Relaxed structures from a DFT study of one Rh atom on free-standing monolayer 1T-HfSe2 with two Se vacancies, one in each face and as close as they can be

They can include metastable forms and reference structures, such as a clean host or a free molecule. Learned potentials proposed many of the starting structures, and made any amorphous part.

A slab (Hf16RhSe30, net moment 3 μB), relaxed in r2SCAN+rVV10:
47
Lattice="15.019 0 0 -7.5095 13.0068 0 0 0 17" pbc="T T F"
Se 0.885 2.729 6.803
Se -0.959 5.95 6.845
Se 2.842 5.974 6.83
Se -2.838 9.206 6.845
Se -4.706 12.412 6.803
Se -0.917 12.486 6.83
Se 4.693 2.712 6.905
Se 8.469 2.696 6.945
Se 10.288 5.942 6.853
Se 6.568 5.99 6.944
Se 0.954 9.225 6.882
Se 12.253 2.661 6.959
Se 4.696 9.313 7.005
Se 8.428 9.285 6.958
Se 2.902 12.422 7.007
Hf 2.659 1.538 8.41
Hf 0.979 4.917 8.374
Hf 12.164 4.9 8.401
Hf -0.96 8.119 8.358
Hf 2.782 8.057 8.443
Hf 10.321 8.087 8.4
Hf -2.765 11.399 8.375
Hf 0.856 11.392 8.443
Hf 6.528 1.648 8.456
Hf 10.335 1.627 8.502
Hf 4.692 4.835 8.455
Hf 8.435 4.871 8.506
Hf 6.574 8.141 8.501
Hf -0.81 1.829 8.597
Hf -6.333 11.395 8.596
Hf 4.399 11.213 8.78
Rh 0.912 0.529 9.93
Se 4.634 0.515 9.964
Se 8.426 0.533 10.022
Se 12.334 0.514 9.963
Se 2.761 3.761 9.964
Se 6.55 3.785 10.047
Se 10.342 3.805 10.03
Se 0.9 7.03 9.967
Se 4.673 7.035 10.022
Se -2.81 7.052 9.973
Se 8.464 7.059 10.029
Se -0.974 10.275 9.968
Se 6.61 10.428 9.963
Se -0.909 3.885 10.065
Se -4.602 10.28 10.064
Se 2.628 10.191 10.197

A slab (Hf16RhSe30, net moment 3 μB), relaxed in r2SCAN+rVV10:
47
Lattice="15.019 0 0 -7.5095 13.0068 0 0 0 17" pbc="T T F"
Se 1.121 2.933 6.632
Se 12.059 2.772 6.653
Se -0.964 6.103 6.792
Se 4.745 2.729 6.941
Se 8.376 2.683 6.941
Se 10.216 5.982 6.886
Se 2.923 6.078 6.889
Se 6.572 5.928 7.03
Se -2.924 9.313 7.004
Se 0.965 9.274 6.955
Se -1.04 12.46 7.037
Se 8.367 9.119 7.074
Se 4.773 9.28 7.135
Se 2.991 12.377 7.149
Se -5.162 12.484 7.355
Hf -0.91 2.065 7.981
Hf -2.848 4.986 8.32
Hf 0.958 5.038 8.306
Hf 10.23 1.713 8.365
Hf 2.841 1.833 8.432
Hf -0.978 8.187 8.437
Hf 0.88 11.419 8.531
Hf 6.531 1.617 8.641
Hf 4.708 4.903 8.578
Hf 8.448 4.872 8.59
Hf 10.36 7.998 8.584
Hf 2.771 8.098 8.551
Hf 6.532 7.971 8.709
Hf -2.868 11.386 8.669
Hf 8.49 10.835 8.92
Hf 4.554 11.155 8.892
Rh 0.543 0.277 9.014
Se 13.09 0.427 9.762
Se -0.9 3.83 9.805
Se 10.448 3.738 9.984
Se 2.683 3.853 10.021
Se 0.874 7.055 10.029
Se 4.559 0.634 10.111
Se 8.541 0.606 10.095
Se 6.557 3.808 10.146
Se -2.742 6.975 10.071
Se -0.955 10.319 10.111
Se 8.499 6.925 10.206
Se 4.594 6.985 10.217
Se -4.565 10.136 10.344
Se 2.666 10.257 10.274
Se 6.497 10.09 10.368

A slab (Hf16RhSe30, net moment 3 μB), relaxed in r2SCAN+rVV10:
47
Lattice="15.019 0 0 -7.5095 13.0068 0 0 0 17" pbc="T T F"
Se 4.769 2.756 6.803
Se 0.882 2.653 6.866
Se 8.444 2.709 6.941
Se 12.091 2.704 6.878
Se 10.288 5.942 6.874
Se -0.97 5.95 6.853
Se 2.839 6.001 6.879
Se 6.566 5.962 6.941
Se 8.385 9.122 6.878
Se -2.843 9.195 6.853
Se 0.965 9.23 6.905
Se -4.774 12.448 6.866
Se -0.895 12.469 6.878
Se 4.729 9.335 7.03
Se 2.937 12.438 7.03
Hf 2.977 1.722 8.204
Hf -1.029 1.832 8.41
Hf 0.937 4.918 8.392
Hf -0.929 8.137 8.384
Hf -6.44 11.204 8.409
Hf -2.785 11.362 8.391
Hf 6.629 1.617 8.48
Hf 4.714 4.937 8.48
Hf 8.42 4.863 8.513
Hf 12.15 4.932 8.451
Hf 2.82 8.136 8.481
Hf 10.343 8.059 8.451
Hf 0.945 11.385 8.481
Hf 10.338 1.633 8.551
Hf 6.58 8.14 8.552
Hf 4.665 11.367 8.754
Rh 6.838 12.622 9.545
Se 4.585 0.556 9.916
Se 2.772 3.696 9.916
Se -0.917 3.826 10.02
Se 6.546 3.782 10.047
Se 0.918 7.034 9.987
Se -2.79 7.063 10.004
Se -4.656 10.304 10.02
Se -0.961 10.288 9.987
Se 8.388 0.522 10.068
Se 10.332 3.84 10.051
Se 4.644 7.007 10.069
Se 8.49 7.031 10.052
Se 12.099 0.687 10.196
Se 6.642 10.138 10.197
Se 2.764 10.269 10.157

A slab (Hf16RhSe30, net moment 1 μB), relaxed in r2SCAN+rVV10:
47
Lattice="15.019 0 0 -7.5095 13.0068 0 0 0 17" pbc="T T F"
Se 0.969 2.987 6.641
Se 4.77 2.769 6.741
Se 12.125 2.752 6.759
Se -0.955 6.06 6.798
Se 2.919 6.084 6.81
Se 8.451 2.698 6.89
Se 6.652 5.992 6.881
Se 10.329 5.954 6.883
Se 0.998 9.237 6.892
Se 2.932 12.455 6.93
Se 8.541 9.138 7.038
Se -2.821 9.282 7.029
Se 4.851 9.316 7.008
Se -0.978 12.382 6.979
Se -6.381 12.931 7.764
Hf -0.945 1.914 8.184
Hf 2.88 1.976 8.206
Hf 0.973 5.017 8.31
Hf 6.616 1.639 8.441
Hf -2.813 4.927 8.416
Hf 4.772 4.969 8.4
Hf -0.846 8.071 8.443
Hf 2.867 8.148 8.435
Hf 1.024 11.396 8.428
Hf 10.359 1.647 8.477
Hf 8.483 4.856 8.513
Hf -4.565 7.936 8.594
Hf 6.593 7.997 8.575
Hf 4.628 11.356 8.626
Hf -2.521 11.181 8.754
Hf 8.619 10.698 8.986
Rh 6.759 12.607 9.324
Se 4.426 0.545 9.755
Se -0.83 3.782 9.909
Se 2.8 3.818 9.92
Se 8.437 0.569 10.012
Se 6.543 3.762 10.007
Se 10.386 3.804 10.02
Se 1.022 7.051 10.009
Se 12.237 0.748 10.057
Se -2.647 6.947 10.099
Se 4.674 6.997 10.075
Se 8.493 6.956 10.138
Se 2.815 10.307 10.114
Se -0.715 10.227 10.175
Se 6.521 10.178 10.334
Se -4.378 10.11 10.359

A slab (Hf16RhSe30, net moment 1 μB), relaxed in r2SCAN+rVV10:
47
Lattice="15.019 0 0 -7.5095 13.0068 0 0 0 17" pbc="T T F"
Se 11.883 2.898 6.641
Se 0.984 2.83 6.666
Se 8.219 2.781 6.825
Se 4.689 2.702 6.886
Se 2.831 6.011 6.925
Se -0.988 6.052 6.862
Se 10.152 6.061 6.901
Se -4.732 12.26 6.943
Se 6.482 5.957 6.992
Se -2.882 9.204 6.98
Se 0.962 9.246 6.993
Se -0.933 12.44 6.988
Se 4.704 9.191 7.08
Se 8.334 9.226 7.091
Se 3.078 12.463 7.245
Rh 0.745 0.401 7.677
Hf -1.115 2.31 8.014
Hf 10.026 1.827 8.246
Hf 2.876 1.652 8.374
Hf 0.911 5.011 8.425
Hf 12.07 5.072 8.406
Hf -0.979 8.153 8.487
Hf -2.854 11.362 8.523
Hf 6.48 1.612 8.572
Hf 4.637 4.86 8.565
Hf 8.35 4.937 8.557
Hf 2.732 8.039 8.6
Hf 10.318 8.082 8.584
Hf 0.888 11.369 8.559
Hf 6.531 7.991 8.69
Hf 4.624 11.032 8.794
Hf 8.449 11.094 8.816
Se 13.884 0.077 9.237
Se 8.482 0.626 10.021
Se 2.654 3.692 9.992
Se 10.326 3.727 9.971
Se -1.036 3.87 9.962
Se 4.572 0.554 10.07
Se 6.506 3.772 10.108
Se 0.852 7.016 10.119
Se -2.824 7.054 10.117
Se -0.946 10.31 10.11
Se 4.585 6.924 10.19
Se 8.46 6.948 10.202
Se -4.621 10.256 10.24
Se 2.734 10.239 10.26
Se 6.535 10.021 10.359
